Relaxed structures from a DFT study of an O vacancy near the interface of amorphous Al2O3 on bixbyite In2O3(001)

They can include metastable forms and reference structures, such as a clean host or a free molecule. Learned potentials proposed many of the starting structures, and made any amorphous part.

A reaction's end (Al44H2In48O137, charge +2), relaxed in HSE06:
231
Lattice="10.1571 0 0 0 10.1571 0 0 0 26.5713" pbc="T T T"
O 6.46 4.003 0.168
O 1.965 4.517 0.263
O 3.878 9.496 0.361
In 2.696 7.787 0.936
In 7.883 2.699 1.1
In 0.092 4.972 1.052
In 7.613 7.768 1.133
In 0.226 9.845 1.062
In 5.303 0.582 1.233
In 2.719 2.8 1.225
In 5.361 5.444 1.255
O 9.322 1.248 2.095
O 1.203 6.438 2.135
O 6.316 9.102 2.135
O 4.2 4.059 2.236
O 4.014 6.812 2.341
O 1.724 9.177 2.424
O 8.755 4.142 2.47
O 6.798 6.357 2.525
O 9.08 8.674 2.471
O 3.675 1.349 2.554
O 6.508 1.739 2.622
O 1.392 3.634 2.681
In 7.83 0.134 3.298
In 2.655 5.256 3.288
In 9.984 2.685 3.646
In 0.492 7.771 3.622
In 4.921 2.683 3.735
In 5.521 7.775 3.656
In 2.668 0.171 3.979
In 7.804 5.234 4.03
O 1.348 1.712 4.821
O 6.447 3.685 4.81
O 9.123 6.817 4.791
O 4.024 8.742 4.814
O 6.799 9.208 4.85
O 8.745 1.283 4.856
O 3.661 4.143 4.899
O 1.74 6.368 4.875
O 9.21 4.043 5.249
O 6.331 6.45 5.234
O 1.268 9.123 5.219
O 4.1 1.345 5.293
In 0.141 0.515 6.179
In 2.68 2.73 6.186
In 7.786 2.704 6.19
In 5.228 4.889 6.182
In 0.166 5.597 6.184
In 2.663 7.793 6.196
In 7.78 7.796 6.162
In 5.25 9.987 6.189
O 4.088 6.416 7.149
O 6.352 1.367 7.182
O 1.273 4.076 7.2
O 9.186 9.145 7.165
O 1.693 1.314 7.547
O 6.798 4.134 7.538
O 8.747 6.382 7.545
O 9.107 1.746 7.635
O 1.354 6.84 7.641
O 6.436 8.758 7.604
O 4.019 3.686 7.676
O 3.695 9.182 7.695
In 7.763 0.187 8.387
In 2.68 5.268 8.412
In 4.942 7.678 8.602
In 0.481 2.748 8.718
In 5.579 2.728 8.718
In 9.961 7.813 8.708
In 2.598 0.219 9.048
In 7.79 5.237 9.047
O 6.431 6.822 9.831
O 6.767 1.318 9.934
O 3.968 1.703 9.874
O 9.12 3.689 9.864
O 3.66 6.523 9.941
O 1.354 8.81 9.861
O 8.736 9.222 9.919
O 1.722 4.186 9.975
O 1.225 1.419 10.33
O 6.363 4.075 10.292
O 9.235 6.448 10.303
H 3.934 9.281 10.594
In 7.807 7.731 11.247
In 5.146 0.721 11.299
In 2.648 2.737 11.325
In 7.783 2.739 11.269
In 0.138 4.899 11.296
In 5.256 5.618 11.277
In 2.595 7.83 11.308
In 0.088 10.058 11.279
H 5.412 8.462 11.886
O 6.131 9.108 11.906
O 4.12 4.078 12.152
O 9.155 1.409 12.378
O 1.223 6.473 12.379
O 6.425 1.76 12.643
O 8.723 4.159 12.615
O 6.756 6.438 12.626
O 9.004 8.834 12.61
O 1.631 9.244 12.608
O 1.337 3.702 12.727
O 4.041 6.962 12.662
O 3.607 1.348 12.814
In 2.718 5.295 13.409
In 7.679 0.169 13.479
In 0.335 7.82 13.792
In 4.902 2.716 13.907
In 9.987 2.775 13.907
In 7.85 5.314 14.153
In 5.373 7.604 14.185
In 2.502 0.105 14.281
O 3.783 4.211 14.793
O 8.892 6.994 14.835
O 6.944 8.882 14.768
O 4.111 9.062 15
O 1.024 1.494 15.069
O 6.699 3.532 15.085
O 8.64 1.099 15.204
O 5.798 1.194 15.189
O 9.304 4.165 15.314
O 6.081 6.043 15.298
O 2.275 6.315 15.299
O 1.01 9.049 15.312
Al 7.228 1.975 15.811
Al 7.993 8.087 15.929
Al 4.732 0.145 16.106
Al 10.112 0.202 16.079
O 3.311 1.187 16.193
Al 6.063 4.656 16.329
Al 3.08 4.865 16.308
O 1.575 3.874 16.39
Al 1.889 2.104 16.721
Al 0.008 4.715 16.734
Al 1.717 7.117 16.803
O 9.123 9.061 16.901
O 4.627 4.025 17.119
O 0.1 6.441 17.162
O 7.05 7.578 17.316
O 7.496 4.836 17.415
O 0.632 1.065 17.522
O 7.274 2.049 17.559
O 5.564 9.878 17.566
O 2.861 6.008 17.706
O 1.468 8.441 17.988
O 9.763 3.89 18.325
O 2.436 2.777 18.449
Al 7.607 6.313 18.389
Al 9.854 8.168 18.353
Al 8.006 3.416 18.468
Al 4.158 3.176 18.594
Al 5.852 8.272 18.575
Al 6.485 0.797 18.727
O 4.135 7.969 18.945
Al 0.769 0.719 19.276
Al 2.599 8.694 19.342
O 4.982 1.771 19.366
Al 1.104 3.59 19.375
O 6.215 6.573 19.373
O 8.911 6.968 19.424
Al 3.377 6.193 19.453
O 6.827 9.39 19.577
O 9.749 9.549 19.585
O 2.457 0.246 19.744
O 6.92 3.893 19.732
O 4.301 4.538 19.68
O 7.706 1.445 20.014
O 0.311 2.194 20.18
O 1.895 4.875 20.268
O 2.12 7.317 20.306
Al 5.963 5.31 20.602
Al 8.244 9.839 20.65
Al 3.943 1 20.785
Al 6.515 2.565 20.942
O 4.31 6.272 21.204
Al 8.588 6.792 21.25
Al 3.721 4.223 21.445
O 3.117 2.469 21.513
Al 9.306 2.272 21.602
O 5.553 1.228 21.735
O 7.332 5.682 21.72
Al 1.683 6.162 21.655
O 5.476 3.949 21.808
O 7.912 8.379 21.785
O 3.748 9.504 21.774
O 9.193 0.536 22.006
O 10.071 6.123 21.997
O 7.791 2.949 22.111
Al 4.009 7.725 22.199
O 0.18 3.404 22.517
O 2.528 4.672 22.703
Al 1.854 2.861 22.831
O 1.507 0.98 22.946
O 2.426 7.35 22.867
Al 6.962 4.242 23.096
Al 2.951 0.006 23.208
Al 6.961 8.312 23.335
Al 0.024 0.081 23.402
Al 9.98 4.971 23.405
Al 5.746 1.199 23.485
O 5.244 7.745 23.482
O 0.139 8.581 23.959
O 6.919 10.036 23.977
O 4.124 0.934 24.126
O 6.183 2.74 24.173
O 8.454 4.697 24.167
O 6.149 5.403 24.176
O 7.973 7.412 24.435
Al 1.782 7.713 24.543
O 1.682 3.152 24.608
O 0.888 5.881 24.559
O 2.517 9.362 24.661
O 9.509 1.063 24.778
Al 4.852 6.367 24.895
Al 2.347 4.87 25.149
Al 7.519 5.84 25.241
O 4.129 4.604 25.308
Al 7.944 0.361 25.372
Al 9.474 7.801 25.399
O 3.162 6.832 25.465
Al 0.485 2.26 25.575
Al 5.281 3.282 25.58
Al 3.24 0.487 25.752
O 6.048 6.737 26.296
O 0.899 8.095 26.337
O 8.634 9.166 26.319
O 4.23 2.018 26.438
O 1.602 1.182 26.54
O 6.964 1.169 26.526
O 8.811 6.363 26.539
O 9.602 3.231 26.56

A reaction's end (Al44H2In48O137, charge +2), relaxed in HSE06:
231
Lattice="10.1571 0 0 0 10.1571 0 0 0 26.5713" pbc="T T T"
O 6.455 3.994 0.172
O 1.965 4.51 0.259
O 3.877 9.492 0.359
In 2.698 7.779 0.929
In 0.091 4.969 1.041
In 7.882 2.692 1.095
In 7.607 7.761 1.128
In 0.226 9.837 1.055
In 5.304 0.573 1.227
In 2.717 2.793 1.221
In 5.357 5.437 1.254
O 9.322 1.239 2.094
O 1.204 6.428 2.132
O 6.312 9.092 2.137
O 4.199 4.052 2.239
O 4.012 6.806 2.345
O 1.724 9.167 2.423
O 8.757 4.135 2.468
O 6.797 6.348 2.527
O 9.079 8.665 2.468
O 3.676 1.339 2.554
O 6.509 1.729 2.619
O 1.396 3.625 2.682
In 7.83 0.125 3.29
In 2.655 5.247 3.284
In 9.984 2.677 3.638
In 0.492 7.76 3.612
In 4.923 2.668 3.728
In 5.523 7.762 3.66
In 2.672 0.157 3.975
In 7.805 5.224 4.026
O 1.348 1.698 4.81
O 6.453 3.666 4.807
O 9.126 6.808 4.786
O 4.027 8.727 4.832
O 6.804 9.198 4.847
O 8.74 1.275 4.853
O 3.667 4.125 4.904
O 1.736 6.352 4.873
O 9.211 4.034 5.247
O 6.334 6.436 5.242
O 1.27 9.111 5.217
O 4.105 1.329 5.295
In 0.132 0.504 6.162
In 2.681 2.719 6.174
In 7.79 2.697 6.196
In 5.24 4.853 6.18
In 0.162 5.588 6.184
In 2.653 7.775 6.193
In 7.794 7.789 6.155
In 5.263 9.978 6.191
O 4.07 6.366 7.118
O 6.362 1.35 7.198
O 1.276 4.067 7.194
O 9.201 9.134 7.172
O 1.684 1.314 7.52
O 6.796 4.123 7.543
O 8.746 6.373 7.543
O 9.114 1.741 7.63
O 1.35 6.83 7.648
O 6.45 8.746 7.595
O 4.015 3.631 7.711
O 3.709 9.15 7.726
In 7.785 0.183 8.398
In 2.674 5.237 8.414
In 4.973 7.601 8.531
In 0.478 2.748 8.716
In 5.592 2.698 8.742
In 9.96 7.794 8.727
In 2.568 0.221 8.999
In 7.782 5.253 9.059
O 9.124 3.705 9.848
O 6.418 6.83 9.825
O 4.016 1.503 9.944
O 3.642 6.511 9.913
O 1.442 8.782 9.88
O 8.782 9.229 9.918
O 6.821 1.341 9.953
O 1.73 4.152 9.982
O 1.234 1.396 10.308
O 6.354 4.079 10.283
O 9.214 6.466 10.318
H 4.281 8.97 10.429
H 4.83 8.773 10.942
In 2.661 2.683 11.345
In 7.821 2.771 11.279
In 0.123 4.88 11.299
In 5.239 5.609 11.282
In 2.494 7.659 11.34
In 7.743 7.81 11.268
In 0.126 10.039 11.312
In 5.3 0.793 11.443
O 4.112 4.043 12.142
O 6.218 9.214 12.104
O 9.179 1.397 12.363
O 1.161 6.407 12.419
O 8.74 4.168 12.625
O 6.76 6.428 12.592
O 3.979 6.874 12.645
O 9.075 8.802 12.616
O 1.699 9.195 12.597
O 6.493 1.928 12.713
O 1.336 3.654 12.722
O 3.648 1.335 12.832
In 7.684 0.144 13.447
In 2.703 5.246 13.428
In 0.337 7.783 13.842
In 9.983 2.751 13.928
In 4.913 2.742 13.951
In 5.461 7.712 13.97
In 7.837 5.315 14.157
In 2.534 0.075 14.288
O 3.766 4.202 14.815
O 6.973 8.921 14.815
O 8.877 6.983 14.856
O 4.155 9.059 14.954
O 1.052 1.467 15.062
O 6.696 3.568 15.113
O 8.662 1.125 15.186
O 5.812 1.214 15.195
O 6.064 6.102 15.234
O 9.309 4.163 15.315
O 2.209 6.298 15.292
O 1.035 9.025 15.334
Al 7.245 1.998 15.803
Al 7.983 8.082 15.949
Al 4.766 0.127 16.087
Al 10.12 0.199 16.079
O 3.333 1.166 16.199
Al 6.052 4.738 16.31
Al 3.064 4.877 16.321
O 1.574 3.864 16.399
Al 1.911 2.091 16.718
Al 0.012 4.725 16.732
Al 1.702 7.142 16.793
O 9.13 9.062 16.904
O 4.634 4.073 17.121
O 0.093 6.453 17.176
O 7.05 7.577 17.338
O 7.488 4.862 17.41
O 0.643 1.065 17.518
O 7.294 2.051 17.557
O 5.571 9.878 17.57
O 2.848 6.03 17.701
O 1.467 8.451 17.997
O 9.763 3.902 18.324
O 2.454 2.78 18.446
Al 8.002 3.438 18.449
Al 7.609 6.319 18.41
Al 9.854 8.166 18.358
Al 4.176 3.191 18.583
Al 5.852 8.278 18.581
Al 6.498 0.801 18.721
O 4.137 7.97 18.954
Al 0.771 0.716 19.272
Al 2.6 8.697 19.346
O 4.998 1.786 19.367
Al 1.11 3.589 19.365
Al 3.376 6.199 19.449
O 6.218 6.582 19.394
O 8.915 6.97 19.44
O 6.827 9.395 19.582
O 9.75 9.55 19.588
O 2.462 0.25 19.746
O 6.926 3.899 19.729
O 4.304 4.548 19.677
O 7.713 1.444 20.023
O 0.317 2.194 20.173
O 1.899 4.871 20.269
O 2.118 7.318 20.308
Al 5.96 5.31 20.606
Al 8.244 9.839 20.652
Al 3.944 1.005 20.779
Al 6.51 2.564 20.933
O 4.303 6.268 21.212
Al 8.586 6.79 21.257
Al 3.714 4.227 21.44
O 3.115 2.47 21.512
Al 9.296 2.269 21.583
O 5.549 1.227 21.733
O 7.33 5.68 21.73
Al 1.681 6.161 21.653
O 5.471 3.947 21.805
O 7.912 8.377 21.79
O 3.749 9.501 21.774
O 9.193 0.535 22.007
O 10.071 6.12 22
O 7.785 2.947 22.109
Al 4.005 7.723 22.199
O 0.173 3.396 22.511
O 2.522 4.669 22.708
Al 1.847 2.856 22.823
O 1.507 0.977 22.947
O 2.424 7.347 22.87
Al 6.961 4.239 23.091
Al 2.952 0.004 23.206
Al 6.958 8.308 23.335
Al 0.023 0.079 23.398
Al 9.98 4.963 23.401
Al 5.745 1.197 23.48
O 5.241 7.738 23.485
O 0.138 8.578 23.96
O 6.915 10.031 23.977
O 4.125 0.929 24.127
O 6.183 2.735 24.174
O 8.455 4.692 24.167
O 6.147 5.395 24.181
O 7.97 7.408 24.437
Al 1.781 7.71 24.541
O 1.676 3.146 24.604
O 0.883 5.877 24.562
O 2.516 9.359 24.66
O 9.508 1.055 24.78
Al 4.851 6.365 24.893
Al 2.343 4.861 25.141
Al 7.52 5.834 25.236
O 4.125 4.601 25.309
Al 7.942 0.354 25.369
Al 9.473 7.796 25.396
O 3.162 6.832 25.468
Al 0.483 2.253 25.571
Al 5.279 3.28 25.576
Al 3.24 0.482 25.748
O 6.047 6.733 26.299
O 0.897 8.091 26.34
O 8.631 9.159 26.319
O 4.229 2.014 26.439
O 1.601 1.177 26.54
O 6.966 1.159 26.527
O 8.809 6.356 26.539
O 9.602 3.223 26.56
